Relaxed structures: I4/mmm Ba4As2O(001) on R-3c GaF3(10-14)

4 cells of Ba4As2O(001) on 3 of GaF3(10-14), with [1-10] along [20-2-1]; the film is strained by −0.3% and −2.2% in the plane and +0.9% along its normal. The learned potential PET-MAD placed the film on the substrate, for up to three pairs of terminations. DFT then relaxed up to 6 Å on each side of the interface, with the rest of the substrate held and the rest of the film rigid, and the same atoms of each slab alone.

The interface (24 As, 48 Ba, 126 F, 42 Ga and 12 O atoms), relaxed in r2SCAN+rVV10:
252
Lattice="0 7.1002 0 -14.4874 0 0 0 0 60.48" pbc="T T F"
F -10.576 1.962 7.904
F -5.747 1.962 7.904
F -0.917 1.962 7.904
F -13.603 5.488 7.869
F -8.774 5.488 7.869
F -3.945 5.488 7.869
Ga -14.433 5.149 9.348
Ga -9.604 5.149 9.348
Ga -4.775 5.149 9.348
Ga -9.71 1.603 9.357
Ga -4.881 1.603 9.357
Ga -0.052 1.603 9.357
F -13.821 3.361 9.455
F -8.992 3.361 9.455
F -4.162 3.361 9.455
F -10.31 6.912 9.453
F -5.481 6.912 9.453
F -0.652 6.912 9.453
F -12.952 1.047 10.194
F -8.123 1.047 10.194
F -3.294 1.047 10.194
F -11.188 4.604 10.194
F -6.359 4.604 10.194
F -1.53 4.604 10.194
F -10.592 1.953 10.976
F -5.763 1.953 10.976
F -0.934 1.953 10.976
F -13.548 5.499 10.964
F -8.719 5.499 10.964
F -3.89 5.499 10.964
Ga -12.1 1.333 11.891
Ga -7.271 1.333 11.891
Ga -2.442 1.333 11.891
F -12.72 3.12 11.915
F -7.891 3.12 11.915
F -3.062 3.12 11.915
Ga -12.047 4.882 11.891
Ga -7.217 4.882 11.891
Ga -2.388 4.882 11.891
F -11.428 6.668 11.917
F -6.599 6.668 11.917
F -1.77 6.668 11.917
F -13.625 0.761 12.82
F -8.796 0.761 12.82
F -3.967 0.761 12.82
F -10.516 4.313 12.815
F -5.687 4.313 12.815
F -0.858 4.313 12.815
F -11.194 1.643 13.534
F -6.365 1.643 13.534
F -1.536 1.643 13.534
F -12.951 5.193 13.534
F -8.122 5.193 13.534
F -3.293 5.193 13.534
Ga -9.658 1.063 14.476
Ga -4.829 1.063 14.476
Ga 0 1.063 14.476
F -13.83 2.838 14.476
F -9.001 2.838 14.476
F -4.172 2.838 14.476
Ga -9.658 4.613 14.476
Ga -4.829 4.613 14.476
Ga 0 4.613 14.476
F -10.316 6.388 14.476
F -5.486 6.388 14.476
F -0.657 6.388 14.476
F -12.951 0.483 15.418
F -8.122 0.483 15.418
F -3.293 0.483 15.418
F -11.194 4.033 15.418
F -6.365 4.033 15.418
F -1.536 4.033 15.418
F -10.537 1.377 16.123
F -5.708 1.377 16.123
F -0.879 1.377 16.123
F -13.609 4.927 16.123
F -8.78 4.927 16.123
F -3.95 4.927 16.123
Ga -12.073 0.797 17.065
Ga -7.244 0.797 17.065
Ga -2.415 0.797 17.065
F -12.73 2.572 17.065
F -7.901 2.572 17.065
F -3.072 2.572 17.065
Ga -12.073 4.347 17.065
Ga -7.244 4.347 17.065
Ga -2.415 4.347 17.065
F -11.415 6.122 17.065
F -6.586 6.122 17.065
F -1.757 6.122 17.065
F -13.609 0.217 18.007
F -8.78 0.217 18.007
F -3.95 0.217 18.007
F -10.537 3.767 18.007
F -5.708 3.767 18.007
F -0.879 3.767 18.007
F -11.194 1.111 18.712
F -6.365 1.111 18.712
F -1.536 1.111 18.712
F -12.951 4.661 18.712
F -8.122 4.661 18.712
F -3.293 4.661 18.712
Ga -9.658 0.531 19.654
Ga -4.829 0.531 19.654
Ga 0 0.531 19.654
F -13.83 2.306 19.654
F -9.001 2.306 19.654
F -4.172 2.306 19.654
Ga -9.658 4.081 19.654
Ga -4.829 4.081 19.654
Ga 0 4.081 19.654
F -10.316 5.856 19.654
F -5.486 5.856 19.654
F -0.657 5.856 19.654
F -11.175 3.518 20.636
F -6.381 3.487 20.553
F -1.524 3.516 20.638
F -3.276 7.037 20.551
F -12.969 7.066 20.633
F -8.135 7.062 20.637
F -10.538 0.845 21.321
F -5.688 0.84 21.316
F -0.868 0.841 21.316
F -13.61 4.396 21.322
F -8.795 4.392 21.319
F -3.972 4.393 21.316
Ga -2.419 0.259 22.186
F -3.099 2.025 22.225
Ga -7.242 3.808 22.186
F -6.559 5.574 22.226
Ga -12.08 0.299 22.27
Ga -7.207 0.257 22.267
F -7.898 2.028 22.301
F -12.733 2.073 22.313
Ga -12.068 3.85 22.272
Ga -2.453 3.809 22.267
F -11.412 5.624 22.307
F -1.763 5.579 22.296
F -5.708 3.151 23.087
F -3.953 6.7 23.085
F -0.943 3.194 23.272
F -10.554 3.256 23.295
F -8.717 6.74 23.27
F -13.592 6.812 23.297
F -1.665 0.639 23.907
F -7.997 4.186 23.907
F -6.339 0.48 23.987
F -11.238 0.611 24.002
F -3.321 4.032 23.988
F -12.906 4.163 24.004
Ga -9.66 0.04 24.815
Ga -0.144 0.101 24.816
Ga -4.96 3.417 24.759
Ga -14.485 3.594 24.817
Ga -9.518 3.645 24.814
Ga -4.699 6.966 24.758
F -4.173 1.692 24.93
F -13.769 1.809 24.949
F -8.984 1.82 24.883
F -5.491 5.243 24.929
F -10.372 5.355 24.941
F -0.675 5.375 24.882
F -6.236 2.897 25.917
F -3.424 6.448 25.917
F -0.679 3.382 26.485
F -8.982 6.934 26.485
F -0.533 0.224 26.587
F -9.131 3.768 26.586
Ba -7.541 1.93 27.945
Ba -2.114 5.475 27.941
Ba -13.905 1.872 28.448
Ba -10.239 5.422 28.449
As -10.441 1.843 29.385
As -2.713 1.833 29.367
As -13.702 5.394 29.385
As -6.943 5.38 29.367
Ba -4.814 0.088 31.489
Ba -4.841 3.638 31.49
Ba -12.063 0.086 31.731
Ba -12.079 3.635 31.731
Ba -1.199 0.045 31.754
Ba -8.422 0.075 31.751
Ba -8.457 3.596 31.756
Ba -1.233 3.626 31.752
O -13.896 1.855 32.106
O -6.586 1.854 32.116
O -10.248 5.405 32.105
O -3.069 5.405 32.116
As -10.259 1.852 34.059
As -3.015 1.852 34.059
As -13.881 5.402 34.059
As -6.637 5.402 34.059
Ba -13.885 1.855 34.739
Ba -6.641 1.855 34.739
Ba -10.263 5.405 34.739
Ba -3.02 5.405 34.739
Ba -10.263 1.855 37.337
Ba -3.019 1.855 37.337
Ba -13.885 5.405 37.337
Ba -6.641 5.405 37.337
As -13.888 1.853 38.018
As -6.644 1.853 38.018
As -10.266 5.403 38.018
As -3.022 5.403 38.018
Ba -12.071 0.078 40.388
Ba -8.451 0.079 40.388
Ba -4.828 0.078 40.388
Ba -1.207 0.079 40.388
O -10.261 1.855 40.387
O -3.017 1.855 40.387
Ba -12.073 3.63 40.388
Ba -8.45 3.628 40.388
Ba -4.829 3.63 40.388
Ba -1.206 3.628 40.388
O -13.883 5.405 40.387
O -6.639 5.405 40.387
As -13.881 1.852 42.759
As -6.637 1.852 42.759
As -10.259 5.402 42.759
As -3.016 5.402 42.759
Ba -10.263 1.855 43.439
Ba -3.02 1.855 43.439
Ba -13.885 5.405 43.439
Ba -6.641 5.405 43.439
Ba -13.885 1.855 46.037
Ba -6.641 1.855 46.037
Ba -10.263 5.405 46.037
Ba -3.019 5.405 46.037
As -10.266 1.853 46.718
As -3.022 1.853 46.718
As -13.888 5.403 46.718
As -6.644 5.403 46.718
Ba -12.073 0.081 49.24
Ba -8.443 0.078 49.239
Ba -4.829 0.081 49.24
Ba -1.2 0.078 49.239
Ba -12.065 3.628 49.239
Ba -8.451 3.631 49.24
Ba -4.821 3.628 49.239
Ba -1.207 3.631 49.24
O -13.876 1.855 49.684
O -6.632 1.855 49.684
O -10.254 5.405 49.684
O -3.01 5.405 49.684
As -10.253 1.845 51.504
As -3.01 1.845 51.504
As -13.875 5.396 51.504
As -6.631 5.396 51.504
Ba -13.887 1.865 52.251
Ba -6.643 1.865 52.251
Ba -10.265 5.415 52.251
Ba -3.021 5.415 52.251

The strained slab of I4/mmm Ba4As2O(001) alone (24 As, 48 Ba and 12 O atoms), relaxed in r2SCAN+rVV10:
84
Lattice="0 7.1002 0 -14.4874 0 0 0 0 38.4" pbc="T T F"
Ba -13.873 1.861 7.383
Ba -6.629 1.863 7.382
Ba -10.257 5.411 7.383
Ba -3.012 5.41 7.383
As -10.257 1.859 8.049
As -3.012 1.861 8.048
As -13.876 5.409 8.05
As -6.632 5.409 8.048
O -13.876 1.861 9.931
O -6.633 1.862 9.929
O -10.255 5.411 9.93
O -3.011 5.412 9.93
Ba -11.944 0.202 10.344
Ba -4.7 0.203 10.342
Ba -8.567 3.518 10.34
Ba -1.323 3.518 10.341
Ba -12.188 3.753 10.344
Ba -4.944 3.753 10.344
Ba -8.321 7.069 10.339
Ba -1.077 7.068 10.34
As -10.257 1.861 12.87
As -3.013 1.861 12.87
As -13.879 5.411 12.87
As -6.635 5.411 12.87
Ba -13.883 1.863 13.55
Ba -6.639 1.863 13.55
Ba -10.261 5.413 13.55
Ba -3.018 5.413 13.55
Ba -10.261 1.864 16.148
Ba -3.017 1.864 16.148
Ba -13.883 5.414 16.148
Ba -6.639 5.414 16.148
As -13.886 1.862 16.829
As -6.642 1.862 16.829
As -10.264 5.412 16.829
As -3.02 5.412 16.829
Ba -12.069 0.087 19.199
Ba -8.449 0.088 19.199
Ba -4.826 0.087 19.199
Ba -1.205 0.088 19.199
O -10.259 1.864 19.198
O -3.015 1.864 19.198
Ba -12.07 3.638 19.199
Ba -8.447 3.637 19.199
Ba -4.827 3.638 19.199
Ba -1.204 3.637 19.199
O -13.881 5.414 19.198
O -6.637 5.414 19.198
As -13.879 1.861 21.569
As -6.635 1.861 21.569
As -10.257 5.411 21.569
As -3.014 5.411 21.569
Ba -10.261 1.863 22.25
Ba -3.018 1.863 22.25
Ba -13.883 5.413 22.25
Ba -6.639 5.413 22.25
Ba -13.883 1.864 24.848
Ba -6.639 1.864 24.848
Ba -10.261 5.414 24.848
Ba -3.017 5.414 24.848
As -10.264 1.862 25.529
As -3.02 1.862 25.529
As -13.886 5.412 25.529
As -6.642 5.412 25.529
Ba -8.441 0.087 28.05
Ba -1.198 0.087 28.05
Ba -12.063 3.637 28.05
Ba -4.819 3.637 28.05
Ba -12.07 0.089 28.051
Ba -4.827 0.089 28.051
Ba -8.449 3.639 28.051
Ba -1.205 3.639 28.051
O -13.874 1.863 28.494
O -6.63 1.863 28.494
O -10.252 5.413 28.494
O -3.008 5.413 28.494
As -10.251 1.854 30.315
As -3.007 1.854 30.315
As -13.873 5.404 30.315
As -6.629 5.404 30.315
Ba -13.884 1.874 31.062
Ba -6.641 1.874 31.062
Ba -10.263 5.424 31.062
Ba -3.019 5.424 31.062
